Relaxed crystal structures

Na2FeInO4 (P2/m), relaxed in r2SCAN:
{"group": "P2/m", "cell": {"a": 5.428, "b": 3.145, "c": 5.679, "beta": 108.61}, "sites": [["Fe", "1a", 0, 0, 0], ["In", "1e", 0.5, 0.5, 0], ["Na", "1f", 0, 0.5, 0.5], ["Na", "1g", 0.5, 0, 0.5], ["O", "2m", 0.7521, 0, 0.2098], ["O", "2n", 0.2218, 0.5, 0.2053]]}

Na2FeScO4 (P2/m), relaxed in r2SCAN:
{"group": "P2/m", "cell": {"a": 5.32, "b": 3.103, "c": 5.659, "beta": 108.38}, "sites": [["Fe", "1a", 0, 0, 0], ["Sc", "1e", 0.5, 0.5, 0], ["Na", "1f", 0, 0.5, 0.5], ["Na", "1g", 0.5, 0, 0.5], ["O", "2m", 0.741, 0, 0.2046], ["O", "2n", 0.2278, 0.5, 0.2031]]}

NaFeF3 (R-3), relaxed in r2SCAN:
{"group": "R-3", "cell": {"a": 5.508, "c": 14.507}, "sites": [["Na", "6c", 0, 0, 0.3576], ["Fe", "6c", 0, 0, 0.1526], ["F", "18f", 0.3135, 0.0216, 0.2416]]}

Na2MgFeF6 (C2/m), relaxed in r2SCAN:
{"group": "C2/m", "cell": {"a": 10.116, "b": 3.037, "c": 7.333, "beta": 90.79}, "sites": [["Fe", "2a", 0, 0, 0], ["Mg", "2c", 0, 0, 0.5], ["Na", "4i", 0.2533, 0, 0.2478], ["F", "4i", 0.9226, 0, 0.2522], ["F", "4i", 0.6357, 0, 0.058], ["F", "4i", 0.6237, 0, 0.4414]]}

Na2FeTiO4 (P2/m), relaxed in r2SCAN:
{"group": "P2/m", "cell": {"a": 5.302, "b": 3.022, "c": 5.621, "beta": 108.78}, "sites": [["Fe", "1a", 0, 0, 0], ["Ti", "1e", 0.5, 0.5, 0], ["Na", "1f", 0, 0.5, 0.5], ["Na", "1g", 0.5, 0, 0.5], ["O", "2m", 0.7179, 0, 0.2074], ["O", "2n", 0.2511, 0.5, 0.1967]]}
